Relaxed structures: amorphous La62Ti26Sr12 oxide

A learned potential made each cell by melting and quenching, and DFT then relaxed it at 0 K.

A cell of the glass, with its volume free (La24O61Sr5Ti10), relaxed in r2SCAN+rVV10:
100
Lattice="11.5234 0 0 0 11.5234 0 0 0 11.5234" pbc="T T T"
La 0.536 6.704 0.116
La 10.997 2.867 0.225
La 9.038 11.117 0.235
O 10.125 5.351 0.787
O 10.687 8.376 0.829
La 5.148 1.358 0.894
La 1.776 0.47 1.011
La 3.614 8.746 1.097
O 7.292 0.875 1.407
O 6.919 5.604 1.367
O 11.074 0.255 1.507
La 7.719 3.384 1.543
La 8.51 7.437 1.546
La 2.825 4.321 1.593
O 4.59 10.782 1.698
O 0.854 3.202 1.998
O 4.217 6.53 1.968
O 8.59 9.802 1.984
O 9.769 2.782 2.235
O 1.828 9.906 2.217
O 1.257 6.068 2.318
O 3.239 1.903 2.438
O 5.508 3.327 2.53
La 11.105 9.57 2.755
La 6.67 10.587 3.099
La 10.96 4.679 3.229
O 7.022 7.967 3.299
La 5.882 5.732 3.525
O 8.099 4.422 3.738
O 9.976 7.229 3.755
La 10.582 1.318 3.875
Ti 4.32 2.566 3.855
O 5.209 0.921 3.984
O 3.57 4.584 3.975
La 2.647 6.929 4.123
O 3.999 8.846 4.192
La 3.083 11.037 4.174
O 0.898 0.071 4.669
O 8.158 1.377 4.671
O 9.574 10.271 4.711
O 0.801 8.559 4.792
Ti 7.71 3.209 5.024
O 11.183 3.175 5.102
Ti 11.123 7.285 5.167
O 0.523 5.789 5.265
La 8.096 8.238 5.308
O 3.301 2.144 5.388
O 5.926 3.504 5.395
O 6.848 10.231 5.453
O 6.417 6.675 5.732
Ti 8.671 11.463 5.963
O 10.216 0.721 6.413
Sr 5.462 1.08 6.423
O 3.39 6.868 6.425
La 4.877 8.746 6.405
O 8.52 3.864 6.452
Sr 3.388 4.319 6.469
Sr 11.44 10.121 6.505
O 3.708 10.822 6.517
Sr 1.106 1.682 6.58
O 10.135 7.394 6.703
O 7.622 0.769 7.303
La 10.756 4.826 7.292
O 8.871 9.996 7.464
La 6.6 5.278 7.559
O 1.49 4.76 8.012
O 1.191 11.172 8.277
O 6.04 2.982 8.407
O 6.693 7.631 8.408
O 3.02 2.62 8.487
O 5.914 10.566 8.543
Sr 8.615 2.556 8.606
O 8.635 5.113 8.672
La 2.631 6.85 8.724
Ti 7.724 10.994 8.674
O 11.237 2.999 8.801
O 4.159 8.762 8.807
O 4.531 5.118 8.943
O 0.655 8.43 8.905
La 3.528 11.196 8.896
La 9.476 8.179 9.079
Ti 1.43 3.339 9.408
Ti 4.61 3.073 9.48
Ti 5.998 8.855 9.522
Ti 0.705 10.078 9.65
O 10.725 6.112 9.708
O 8.21 0.671 9.9
O 7.769 9.582 10.034
O 10.497 10.266 10.015
O 4.645 1.268 10.145
Ti 9.215 5.344 10.479
O 1.381 1.801 10.664
O 8.204 6.805 10.743
O 2.163 10.291 10.808
O 8.791 3.527 10.895
O 1.346 4.42 10.87
O 2.921 6.942 11.048
O 5.577 8.367 11.23
O 4.681 3.665 11.288
La 5.318 6.009 11.258

A cell of the glass, with its volume free (La24O60Sr4Ti10), relaxed in r2SCAN+rVV10:
98
Lattice="11.5085 0 0 0 11.5085 0 0 0 11.5085" pbc="T T T"
La 10.019 2.241 0.217
O 4.753 8.203 0.172
O 0.34 0.731 0.578
La 3.737 5.967 0.591
O 7.787 9.606 0.627
La 5.27 2.587 0.704
O 1.677 4.854 0.67
O 7.585 6.603 0.957
La 11.065 5.699 1.057
La 0.771 9.427 1.131
O 8.746 0.54 1.221
Sr 4.201 10.777 1.416
O 10.87 3.477 1.885
O 4.023 4.05 1.891
La 6.265 8.305 1.96
Ti 8.866 10.34 2.076
O 6.991 3.971 2.295
O 0.432 7.366 2.448
O 5.48 1.136 2.503
La 1.808 2.98 2.509
Ti 7.752 5.626 2.459
O 2.591 8.904 2.611
O 10.587 10.142 2.572
O 9.471 5.776 3.032
O 3.741 6.554 3.073
La 7.638 1.893 3.166
O 8.266 8.841 3.182
O 2.659 11.504 3.273
Ti 1.936 6.773 3.441
O 6.507 6.459 3.46
O 8.364 11.255 3.635
O 1.287 5.105 3.774
O 5.79 9.651 3.836
La 4.985 4.432 4.119
Ti 2.307 9.932 4.113
Sr 10.246 7.985 4.207
O 3.409 2.768 4.288
O 0.593 2.26 4.539
Sr 10.508 4.139 4.6
La 10.716 0.384 4.67
La 4.619 0.691 4.722
Ti 7.507 9.925 4.757
O 9.105 2.149 4.859
O 1.986 7.67 5.015
O 6.214 2.565 5.071
O 0.767 10.128 5.058
La 4.72 7.741 5.166
O 3.564 9.965 5.448
O 9.286 9.793 5.694
O 6.798 11.271 5.795
O 7.015 8.364 5.945
O 3.518 5.235 6.093
O 6.217 5.716 6.065
La 2.215 3.127 6.202
O 9.267 6.042 6.208
Ti 7.6 6.702 6.62
O 3.267 1.075 6.702
La 7.646 2.019 6.826
O 11.187 0.248 7.104
La 1.977 6.668 7.139
La 1.944 10.747 7.221
O 9.943 2.715 7.471
O 0.786 4.717 7.459
O 4.198 7.719 7.474
Sr 5.965 9.87 7.653
La 9.856 9.829 7.87
La 5.015 5.308 8.179
O 6.461 0.741 8.436
O 3.578 3.406 8.432
La 10.058 4.959 8.364
O 7.26 6.704 8.403
Ti 10.885 1.548 8.504
O 7.309 3.862 8.459
O 1.086 8.685 8.544
O 3.813 10.505 8.603
O 10.086 7.615 8.73
La 4.303 1.232 8.981
O 1.323 0.973 9.101
O 7.919 9.637 9.113
O 9.706 0.553 9.416
O 3.177 6.059 9.553
O 11.179 2.966 9.807
La 3.39 8.605 9.836
La 1.815 4.073 9.857
Ti 0.126 7.659 9.921
O 0.122 5.857 9.998
Ti 7.375 4.135 10.239
La 8.286 7.703 10.414
La 7.493 0.012 10.548
O 8.942 5.042 10.572
O 5.671 4.676 10.712
Ti 1.678 0.729 10.916
O 5.315 0.474 11.101
O 7.564 2.536 11.078
O 1.601 7.834 11.146
O 2.427 10.622 11.248
O 2.84 2.079 11.341
O 10.515 8.242 11.295

A cell of the glass, with its volume free (La24O61Sr5Ti10), relaxed in r2SCAN+rVV10:
100
Lattice="11.6744 0 0 0 11.6744 0 0 0 11.6744" pbc="T T T"
Ti 8.856 11.07 0.036
La 0.275 9.139 0.131
O 0.945 11.322 0.088
O 4.39 7.011 0.191
O 10.28 7.484 0.244
La 5.41 9.107 0.202
Sr 5.441 1.42 0.302
O 1.681 5.764 0.285
O 7.3 7.621 0.589
La 2.325 3.43 0.819
La 5.936 5.373 0.906
O 4.066 11.106 1.093
La 8.79 2.835 1.314
O 9.611 10.168 1.437
O 9.726 4.944 1.455
La 2.779 7.096 1.984
O 3.8 4.985 2.192
O 7.108 1.139 2.279
La 8.982 7.238 2.256
O 1.492 9.219 2.632
O 6.805 3.78 2.657
O 10.257 1.574 2.793
O 4.554 8.751 2.802
O 4.366 2.123 2.902
O 1.056 3.382 2.937
O 6.487 6.494 3.006
La 3.046 10.909 3.119
Ti 6.174 2.198 3.328
La 10.527 10.718 3.517
Ti 0.069 2.008 3.659
Ti 5.876 7.972 3.826
O 10.525 8.336 3.832
O 0.976 0.445 3.896
O 7.477 8.831 3.982
La 3.147 3.936 4.083
O 2.069 6.365 4.146
Sr 11.411 5.135 4.344
O 9.048 5.874 4.333
O 4.902 11.421 4.659
La 6.968 5.031 4.787
O 6.96 2.477 5.012
La 1.023 8.413 4.979
O 9.247 11.503 5.201
La 7.147 10.852 5.304
O 11.33 2.483 5.351
O 4.821 4.329 5.528
O 5.433 7.288 5.453
O 2.518 10.379 5.613
La 9.307 7.664 5.823
O 1.557 4.308 6.093
O 11.401 10.098 6.132
O 11.367 6.654 6.233
Ti 4.013 11.155 6.203
Sr 9.092 1.98 6.423
La 0.856 0.534 6.642
Sr 3.283 6.036 6.566
O 3.512 1.122 6.825
La 5.543 2.564 6.986
O 7.804 9.308 7.001
O 7.857 6.109 7.062
O 7.044 0.603 7.154
O 1.663 7.959 7.206
O 10.113 4.142 7.313
Ti 0.389 4.071 7.428
O 4.899 10.067 7.355
La 6.091 7.729 7.813
La 9.814 10.326 7.796
O 10.517 0.77 8.003
Ti 0.214 7.214 8.077
O 7.399 3.575 8.239
Ti 8.654 4.88 8.178
O 10.169 7.958 8.201
O 0.924 2.609 8.267
O 4.409 4.169 8.479
O 3.963 7.388 8.513
O 0.793 5.451 8.649
La 2.656 9.39 8.811
O 1.478 11.469 8.801
Sr 3.164 1.978 9.137
La 6.298 11.264 9.069
O 5.601 1.889 9.423
O 9.278 5.54 9.726
O 0.77 8.023 9.692
Ti 5.945 3.873 9.827
O 6.503 8.923 9.754
O 6.283 5.681 9.855
O 4.12 11.11 10.018
La 3.35 5.89 10.091
La 11.566 1.172 10.182
La 8.551 7.757 10.322
O 9.611 10.141 10.305
O 4.364 3.97 11.14
La 11.149 5.328 11.249
O 0.312 3.166 11.308
O 2.651 9.297 11.282
O 2.868 1.462 11.415
O 6.954 3.436 11.399
Ti 2.839 11.233 11.407
O 9.49 1.072 11.478
O 7.038 11.102 11.467

A cell of the glass, with its volume free (La24O61Sr5Ti10), relaxed in r2SCAN+rVV10:
100
Lattice="11.6151 0 0 0 11.6151 0 0 0 11.6151" pbc="T T T"
Ti 8.437 2.927 0.083
O 6.606 3.067 0.207
O 3.849 1.938 0.451
O 4.207 5.365 0.541
O 4.209 10.619 0.485
Ti 2.079 2.162 0.613
O 10.721 2.594 0.572
La 10.7 0.215 0.749
La 1.95 5.968 0.713
O 6.941 6.837 0.873
Sr 2.117 9.819 0.985
O 8.348 1.048 1.148
La 5.749 0.562 1.18
La 5.014 8.386 1.156
O 9.648 9.551 1.336
O 6.693 9.98 1.338
Sr 9.251 6.232 1.385
O 0.332 7.955 1.376
O 11.391 5.011 1.721
O 8.868 3.464 2.125
Ti 11.027 3.327 2.228
La 5.736 4.88 2.169
O 0.385 10.66 2.235
O 1.243 2.622 2.321
Ti 11.04 9.087 2.581
Ti 8.595 1.658 2.876
O 3.461 9.086 3.006
La 8.018 9.578 3.071
O 10.34 1.45 3.161
O 2.281 5.823 3.209
O 7.797 5.576 3.331
O 5.383 6.962 3.283
O 4.778 0.124 3.431
O 4.682 3.25 3.378
O 9.753 7.733 3.406
O 7.563 0.293 3.636
O 10.026 10.336 3.993
O 10.525 4.12 4.061
La 0.075 6.298 4.108
Ti 8.668 4.307 4.235
Ti 4.149 10.253 4.229
La 2.469 3.58 4.289
O 0.411 8.72 4.282
Sr 0.575 0.048 4.407
O 7.812 2.691 4.414
La 3.516 7.159 4.703
La 5.65 1.746 4.883
La 7.035 7.017 5.147
O 5.333 9.168 5.192
O 2.783 10.774 5.26
Ti 10.389 8.951 5.455
O 1.259 2.081 5.6
O 8.431 9.081 5.649
O 1.221 5.091 5.786
O 5.064 5.684 5.832
O 8.495 5.085 5.851
La 8.7 11.582 5.854
O 4.029 3.06 6.169
O 10.865 7.354 6.196
Sr 10.857 3.365 6.464
O 10.987 10.403 6.5
O 6.426 0.343 6.584
O 2.797 7.513 7.024
Ti 4.844 4.413 7.105
O 9.394 1.574 7.172
La 1.965 9.709 7.23
O 6.895 7.303 7.46
La 6.404 9.612 7.501
La 2.324 2.175 7.723
O 6.417 3.754 7.765
La 0.791 6.346 7.78
O 10.409 5.016 8.236
La 8.167 5.452 8.221
O 1.791 0.044 8.441
O 3.669 4.89 8.44
O 8.213 10.851 8.353
O 4.164 9.637 8.452
La 10.834 0.294 8.609
O 0.221 2.485 8.594
La 7.095 1.441 8.674
O 0.623 8.513 8.724
O 4.322 1.908 9.014
La 4.102 7.377 9.197
O 6.15 5.726 9.823
La 3.834 11.458 9.989
O 8.934 1.975 10.201
La 11.159 3.978 10.232
O 8.807 7.437 10.285
O 6.179 0.182 10.379
O 0.55 6.126 10.353
O 6.047 8.45 10.364
La 4.616 3.744 10.491
O 10.517 10.574 10.46
La 11.055 8.244 10.57
Ti 7.071 7 10.705
Sr 7.972 10.176 10.794
O 1.925 3.608 11.142
O 8.919 4.59 11.102
O 3.084 7.882 11.264
O 1.43 0.614 11.572

A cell of the glass, with its volume free (La24O60Sr4Ti10), relaxed in r2SCAN+rVV10:
98
Lattice="11.6758 0 0 0 11.6758 0 0 0 11.6758" pbc="T T T"
O 1.797 5.055 0.37
O 9.708 1.047 0.61
O 7.388 3.63 0.683
La 7.071 8.489 0.868
O 4.464 4.294 1.148
O 2.558 0.865 1.277
O 8.346 6.49 1.279
O 5.25 7.338 1.517
O 11.357 7.893 1.549
La 10.363 10.779 1.647
La 4.844 0.256 1.767
O 0.993 10.415 1.89
O 8.507 9.627 2.149
La 8.69 2.119 2.262
La 6.449 5.32 2.396
O 5.967 9.979 2.5
O 2.55 7.422 2.596
La 2.511 4.987 2.816
Ti 1.538 8.929 2.894
O 6.761 0.799 3.052
O 10.956 1.976 3.231
La 9.863 6.921 3.185
O 9.396 4.249 3.331
La 1.629 0.709 3.378
Ti 7.549 10.709 3.472
O 9.149 0.034 3.551
O 0.245 5.491 3.615
O 7.081 7.292 3.647
La 4.706 8.227 3.601
O 4.544 5.837 3.697
O 2.864 9.851 3.729
Ti 11.183 3.746 3.839
O 3.852 0.894 3.968
O 1.494 3.114 3.971
O 0.375 8.46 4.21
O 6.26 4.039 4.489
O 9.549 8.881 4.608
O 0.312 11.091 5.01
La 5.69 1.763 5.081
O 6.969 10.195 5.117
Ti 4.85 5.015 5.402
O 2.896 5.093 5.383
Ti 10.936 9.566 5.545
La 10.312 1.074 5.635
O 10.887 3.529 5.587
La 1.317 6.835 5.612
Sr 8.398 4.145 5.685
O 9.308 6.329 5.674
La 7.639 7.853 5.747
O 8.029 1.681 6.037
O 5.625 6.321 6.337
Sr 3.213 10.816 6.255
La 1.641 3.384 6.382
O 2.804 8.333 6.433
O 9.87 10.677 6.6
O 4.744 3.638 6.759
O 5.26 0.435 6.853
O 11.473 8.461 7.008
O 2.57 1.456 7.41
La 7.477 11.393 7.386
O 0.863 5.424 7.53
O 11.623 1.796 7.605
Sr 10.24 6.328 7.878
O 8.036 9.057 7.913
La 5.202 5.29 8.637
O 7.636 6.307 8.584
La 2.043 8.217 8.593
Ti 1.275 1.164 8.737
La 4.698 1.697 8.803
O 3.5 10.008 8.913
La 10.329 9.969 8.909
O 9.083 0.059 9.029
O 0.781 11.095 9.045
Ti 7.428 7.992 9.215
O 3.254 6.502 9.362
O 6.039 11.337 9.431
O 6.515 3.33 9.623
O 10.17 4.542 9.77
O 3.86 3.764 9.888
La 0.823 4.892 9.871
O 11.551 7.222 9.916
O 2.833 0.959 10.017
Sr 9.943 2.019 10.001
Ti 4.945 10.064 9.974
O 0.756 2.497 10.067
O 5.818 8.394 10.05
O 8.627 8.075 10.502
La 8.387 5.405 10.908
O 5.94 5.569 10.951
O 11.249 9.818 11.188
Ti 5.812 3.551 11.336
O 1.962 8.411 11.281
La 1.985 10.852 11.274
Ti 0.17 8.133 11.506
O 5.089 1.886 11.643
La 2.745 2.762 11.626
La 3.728 6.518 11.664
O 4.341 10.339 11.658

A cell of the glass, with its volume free (La24O61Sr5Ti10), relaxed in r2SCAN+rVV10:
100
Lattice="11.6393 0 0 0 11.6393 0 0 0 11.6393" pbc="T T T"
O 4.005 9.076 0.09
Ti 6.345 1.426 0.227
O 6.393 11.157 0.308
O 2.603 0.425 0.408
O 7.924 5.98 0.452
La 10.349 6.424 0.514
O 11.493 2.51 0.672
La 8.705 10.701 0.946
O 8.037 1.408 1.152
O 6.57 8.354 1.296
O 10.968 10.883 1.264
O 0.948 7.952 1.366
O 5.375 1.934 1.643
O 0.684 5.12 1.559
La 4.324 7.293 1.598
La 4.284 10.87 1.594
La 7.307 4.079 1.731
Sr 3.308 4.107 1.958
O 9.693 4.35 2.029
Ti 11.346 3.627 2.073
O 5.503 5.257 2.544
Ti 0.842 6.91 2.769
O 3.169 9.187 2.89
La 0.815 10.202 2.889
O 10.633 6.895 3.074
O 2.65 6.351 3.275
O 8.136 10.43 3.279
La 6.958 1.195 3.581
La 7.386 8.082 3.621
O 1.658 0.435 3.846
O 0.284 3.37 3.772
O 4.962 11.543 3.857
O 7.511 3.554 3.995
O 5.122 8.088 4.156
O 1.166 8.161 4.209
O 9.233 1.115 4.449
O 3.508 3.687 4.4
Ti 3.224 8.037 4.439
Sr 9.65 4.922 4.521
O 10.773 10.501 4.666
La 3.496 1.403 4.928
La 11.43 1.359 5.034
La 5.668 4.71 4.97
Ti 8.924 10.86 5.021
O 7.598 6.361 5.056
O 7.254 0.021 5.538
La 1.866 4.876 5.576
O 8.428 9.051 5.585
La 10.934 8.197 5.713
O 5.741 2.486 5.794
O 11.539 5.898 5.823
O 3.463 6.598 5.877
O 3.137 9.133 5.975
La 5.513 10.298 5.994
O 10.463 3.187 6.299
La 8.388 2.366 6.513
O 1.505 1.549 6.706
O 4.043 0.178 6.834
O 9.372 11.6 7.016
La 7.715 7.384 7.282
Ti 3.701 7.852 7.387
O 5.473 8.166 7.376
O 0.221 9.295 7.384
O 8.423 4.783 7.517
O 9.922 7.224 7.734
La 1.942 10.715 7.721
O 1.561 4.264 7.994
La 10.718 4.998 7.971
La 5.467 1.758 8.082
O 6.496 11.252 8.192
Ti 1.521 2.402 8.315
O 5.636 4.287 8.385
Ti 8.372 11.346 8.531
O 2.976 6.733 8.634
O 7.991 1.742 8.714
O 3.406 9.267 8.676
O 8.285 9.458 8.667
O 3.377 2.597 8.834
O 0.004 2.479 9.347
La 10.507 8.875 9.315
O 1.973 0.771 9.447
La 3.796 4.813 9.523
La 7.494 4.816 9.621
Sr 5.569 9.677 9.778
O 6.686 7.208 9.942
O 0.819 9.95 10.037
O 9.505 11.422 10.183
O 9.827 4.697 10.315
O 0.071 6.867 10.337
O 4.974 1.102 10.468
La 2.175 8.093 10.548
Ti 3.22 1.538 10.673
Sr 9.405 2.296 10.686
Sr 0.795 4.365 10.801
La 0.297 0.274 11.079
O 6.9 3.125 11.148
O 2.877 3.188 11.332
Ti 7.444 7.603 11.536
O 9.084 8.408 11.509
O 3.346 6.024 11.597
